Relaxed structures: P-3m1 CaZn2P2(0001) on C2/m As2Te3(100)

6 cells of CaZn2P2(0001) on 2 of As2Te3(100), with [11-20] along [010]; the film is strained by +0.4% and −3.6% in the plane and +1.1% along its normal. The learned potential PET-MAD placed the film on the substrate, for up to three pairs of terminations. DFT then relaxed up to 6 Å on each side of the interface, with the rest of the substrate held and the rest of the film rigid, and the same atoms of each slab alone.

The interface (32 As, 24 Ca, 48 P, 48 Te and 48 Zn atoms), relaxed in r2SCAN+rVV10:
200
Lattice="4.0217 0 0 0 20.045 0 0 0 69.12" pbc="T T F"
Te 2.009 5.13 6.675
Te 2.009 15.152 6.675
As 4.021 6.503 7.874
As 4.021 16.526 7.874
Te 4.013 1.828 8.088
Te 4.013 11.85 8.088
As 2.002 3.485 9.214
As 2.002 13.507 9.214
Te 2.004 8.779 9.522
Te 2.004 18.802 9.522
Te 4.019 5.363 10.239
Te 4.019 15.385 10.239
As 4.012 0.605 10.55
As 4.012 10.628 10.55
Te 2.004 2.265 11.669
Te 2.004 12.288 11.669
As 2.011 7.554 11.845
As 2.011 17.576 11.845
Te 0 8.959 13.052
Te 0 18.982 13.052
Te 0 4.615 14.043
Te 0 14.637 14.043
As 2.011 6.02 15.251
As 2.011 16.042 15.251
Te 2.011 1.298 15.426
Te 2.011 11.32 15.426
As 0 2.949 16.535
As 0 12.971 16.535
Te 0 8.182 16.805
Te 0 18.204 16.805
Te 2.011 4.8 17.593
Te 2.011 14.823 17.593
As 2.011 0.011 17.863
As 2.011 10.034 17.863
Te 0 1.662 18.972
Te 0 11.685 18.972
As 0 6.962 19.147
As 0 16.985 19.147
Te 2.011 8.367 20.355
Te 2.011 18.39 20.355
Te 2.011 4.023 21.346
Te 2.011 14.046 21.346
As 0 5.428 22.553
As 0 15.45 22.553
Te 0 0.706 22.729
Te 0 10.728 22.729
As 2.011 2.357 23.838
As 2.011 12.379 23.838
Te 2.011 7.59 24.108
Te 2.011 17.612 24.108
Te 0 4.208 24.896
Te 0 14.231 24.896
As 0 9.442 25.165
As 0 19.464 25.165
Te 2.011 1.07 26.274
Te 2.011 11.093 26.274
As 2.011 6.37 26.45
As 2.011 16.393 26.45
Te 0 7.775 27.657
Te 0 17.798 27.657
Te 0 3.431 28.649
Te 0 13.454 28.649
Te 2.002 0.152 29.944
As 2.016 4.828 29.861
Te 2.015 10.17 29.947
As 2.006 14.847 29.864
As 0.042 1.723 31.101
As 3.977 11.74 31.106
Te 4.003 6.996 31.287
Te 0.017 17.018 31.291
Te 1.984 3.591 32.199
Te 2.035 13.612 32.202
As 1.984 8.83 32.415
As 2.035 18.857 32.409
Te 0.034 0.422 33.572
As 0.068 5.678 33.556
Te 3.986 10.442 33.577
As 3.955 15.707 33.565
Te 1.975 7.169 34.73
Te 2.042 17.205 34.727
Zn 0.929 0.692 37.29
Zn 2.952 4.038 37.342
Zn 3.007 10.716 37.295
Zn 0.981 14.06 37.346
Zn 1.006 7.384 37.359
Zn 2.932 17.404 37.361
P 2.941 1.776 37.676
P 0.994 11.799 37.679
P 0.942 5.108 37.783
P 2.992 15.128 37.788
P 3.034 8.486 37.852
P 0.904 18.508 37.851
Ca 0.949 2.889 39.656
Ca 2.977 6.244 39.673
Ca 0.994 9.598 39.672
Ca 2.986 12.912 39.659
Ca 0.958 16.267 39.673
Ca 2.942 19.62 39.67
P 0.955 0.665 41.47
P 2.97 4 41.462
P 0.964 7.346 41.469
P 2.98 10.687 41.471
P 0.965 14.023 41.463
P 2.971 17.368 41.47
Zn 2.973 1.746 42.187
Zn 0.962 5.087 42.187
Zn 2.973 8.428 42.187
Zn 0.962 11.768 42.187
Zn 2.973 15.109 42.187
Zn 0.962 18.45 42.187
Zn 0.966 0.682 43.986
Zn 2.977 4.023 43.986
Zn 0.966 7.364 43.986
Zn 2.977 10.704 43.986
Zn 0.966 14.045 43.986
Zn 2.977 17.386 43.986
P 2.974 1.771 44.713
P 0.964 5.112 44.713
P 2.974 8.453 44.713
P 0.964 11.794 44.713
P 2.974 15.134 44.713
P 0.964 18.475 44.713
Ca 0.963 2.883 46.518
Ca 2.974 6.224 46.518
Ca 0.963 9.565 46.518
Ca 2.974 12.906 46.518
Ca 0.963 16.247 46.518
Ca 2.974 19.587 46.518
P 0.963 0.658 48.325
P 2.974 3.999 48.325
P 0.963 7.339 48.325
P 2.974 10.68 48.325
P 0.963 14.021 48.325
P 2.974 17.362 48.325
Zn 2.973 1.746 49.05
Zn 0.962 5.087 49.05
Zn 2.973 8.428 49.05
Zn 0.962 11.768 49.05
Zn 2.973 15.109 49.05
Zn 0.962 18.45 49.05
Zn 0.966 0.682 50.85
Zn 2.977 4.023 50.85
Zn 0.966 7.364 50.85
Zn 2.977 10.704 50.85
Zn 0.966 14.045 50.85
Zn 2.977 17.386 50.85
P 2.974 1.771 51.577
P 0.964 5.112 51.577
P 2.974 8.453 51.577
P 0.964 11.794 51.577
P 2.974 15.134 51.577
P 0.964 18.475 51.577
Ca 0.963 2.883 53.381
Ca 2.974 6.224 53.381
Ca 0.963 9.565 53.381
Ca 2.974 12.906 53.381
Ca 0.963 16.247 53.381
Ca 2.974 19.587 53.381
P 0.963 0.658 55.188
P 2.974 3.999 55.188
P 0.963 7.339 55.188
P 2.974 10.68 55.188
P 0.963 14.021 55.188
P 2.974 17.362 55.188
Zn 2.973 1.746 55.913
Zn 0.962 5.087 55.913
Zn 2.973 8.428 55.913
Zn 0.962 11.768 55.913
Zn 2.973 15.109 55.913
Zn 0.962 18.45 55.913
Zn 0.966 0.682 57.713
Zn 2.977 4.023 57.713
Zn 0.966 7.364 57.713
Zn 2.977 10.704 57.713
Zn 0.966 14.045 57.713
Zn 2.977 17.386 57.713
P 2.974 1.764 58.432
P 0.964 5.105 58.432
P 2.974 8.446 58.432
P 0.964 11.787 58.432
P 2.974 15.128 58.432
P 0.964 18.468 58.432
Ca 0.963 2.86 60.217
Ca 2.974 6.201 60.217
Ca 0.963 9.542 60.217
Ca 2.974 12.883 60.217
Ca 0.963 16.224 60.217
Ca 2.974 19.564 60.217
P 0.963 0.642 62.147
P 2.973 3.983 62.147
P 0.963 7.323 62.147
P 2.973 10.664 62.147
P 0.963 14.005 62.147
P 2.973 17.346 62.147
Zn 2.973 1.724 62.524
Zn 0.963 5.065 62.524
Zn 2.973 8.405 62.524
Zn 0.963 11.746 62.524
Zn 2.973 15.087 62.524
Zn 0.963 18.428 62.524

The strained slab of P-3m1 CaZn2P2(0001) alone (24 Ca, 48 P and 48 Zn atoms), relaxed in r2SCAN+rVV10:
120
Lattice="4.0217 0 0 0 20.045 0 0 0 38.4" pbc="T T F"
Zn 0.96 0.701 6.617
Zn 2.971 4.042 6.617
Zn 0.96 7.383 6.617
Zn 2.971 10.723 6.617
Zn 0.96 14.064 6.617
Zn 2.971 17.405 6.617
P 2.971 1.784 6.994
P 0.961 5.125 6.994
P 2.971 8.466 6.994
P 0.961 11.807 6.994
P 2.971 15.148 6.994
P 0.961 18.489 6.994
Ca 0.96 2.909 8.913
Ca 2.971 6.249 8.913
Ca 0.96 9.59 8.913
Ca 2.971 12.931 8.913
Ca 0.96 16.272 8.913
Ca 2.971 19.613 8.913
P 0.96 0.667 10.716
P 2.971 4.008 10.716
P 0.96 7.348 10.716
P 2.971 10.689 10.716
P 0.96 14.03 10.716
P 2.971 17.371 10.716
Zn 2.971 1.75 11.437
Zn 0.96 5.09 11.437
Zn 2.971 8.431 11.437
Zn 0.96 11.772 11.437
Zn 2.971 15.113 11.437
Zn 0.96 18.454 11.437
Zn 0.964 0.685 13.236
Zn 2.975 4.026 13.236
Zn 0.964 7.367 13.236
Zn 2.975 10.708 13.236
Zn 0.964 14.049 13.236
Zn 2.975 17.39 13.236
P 2.973 1.775 13.963
P 0.962 5.116 13.963
P 2.973 8.456 13.963
P 0.962 11.797 13.963
P 2.973 15.138 13.963
P 0.962 18.479 13.963
Ca 0.962 2.887 15.767
Ca 2.972 6.228 15.767
Ca 0.962 9.569 15.767
Ca 2.972 12.909 15.767
Ca 0.962 16.25 15.767
Ca 2.972 19.591 15.767
P 0.961 0.661 17.575
P 2.972 4.002 17.575
P 0.961 7.343 17.575
P 2.972 10.684 17.575
P 0.961 14.025 17.575
P 2.972 17.366 17.575
Zn 2.971 1.75 18.3
Zn 0.96 5.09 18.3
Zn 2.971 8.431 18.3
Zn 0.96 11.772 18.3
Zn 2.971 15.113 18.3
Zn 0.96 18.454 18.3
Zn 0.964 0.685 20.1
Zn 2.975 4.026 20.1
Zn 0.964 7.367 20.1
Zn 2.975 10.708 20.1
Zn 0.964 14.049 20.1
Zn 2.975 17.39 20.1
P 2.973 1.775 20.826
P 0.962 5.116 20.826
P 2.973 8.456 20.826
P 0.962 11.797 20.826
P 2.973 15.138 20.826
P 0.962 18.479 20.826
Ca 0.962 2.887 22.631
Ca 2.972 6.228 22.631
Ca 0.962 9.569 22.631
Ca 2.972 12.909 22.631
Ca 0.962 16.25 22.631
Ca 2.972 19.591 22.631
P 0.961 0.661 24.438
P 2.972 4.002 24.438
P 0.961 7.343 24.438
P 2.972 10.684 24.438
P 0.961 14.025 24.438
P 2.972 17.366 24.438
Zn 2.971 1.75 25.163
Zn 0.96 5.09 25.163
Zn 2.971 8.431 25.163
Zn 0.96 11.772 25.163
Zn 2.971 15.113 25.163
Zn 0.96 18.454 25.163
Zn 0.964 0.685 26.963
Zn 2.975 4.026 26.963
Zn 0.964 7.367 26.963
Zn 2.975 10.708 26.963
Zn 0.964 14.049 26.963
Zn 2.975 17.39 26.963
P 2.973 1.768 27.681
P 0.962 5.109 27.681
P 2.973 8.45 27.681
P 0.962 11.79 27.681
P 2.973 15.131 27.681
P 0.962 18.472 27.681
Ca 0.961 2.864 29.467
Ca 2.972 6.205 29.467
Ca 0.961 9.545 29.467
Ca 2.972 12.886 29.467
Ca 0.961 16.227 29.467
Ca 2.972 19.568 29.467
P 0.961 0.645 31.397
P 2.971 3.986 31.397
P 0.961 7.327 31.397
P 2.971 10.668 31.397
P 0.961 14.009 31.397
P 2.971 17.349 31.397
Zn 2.972 1.728 31.774
Zn 0.961 5.068 31.774
Zn 2.972 8.409 31.774
Zn 0.961 11.75 31.774
Zn 2.972 15.091 31.774
Zn 0.961 18.432 31.774
